Relaxed crystal structures

Ag2ZnGeTe3Se (Cm), relaxed in r2SCAN+rVV10:
{"group": "Cm", "cell": {"a": 8.387, "b": 8.536, "c": 7.616, "beta": 123.07}, "sites": [["Ag", "4b", 0, 0.2334, 0], ["Zn", "2a", 0.4927, 0, 0.4791], ["Ge", "2a", 0.0106, 0, 0.4831], ["Te", "2a", 0.6368, 0, 0.2395], ["Te", "4b", 0.1142, 0.2475, 0.7225], ["Se", "2a", 0.137, 0, 0.2636]]}
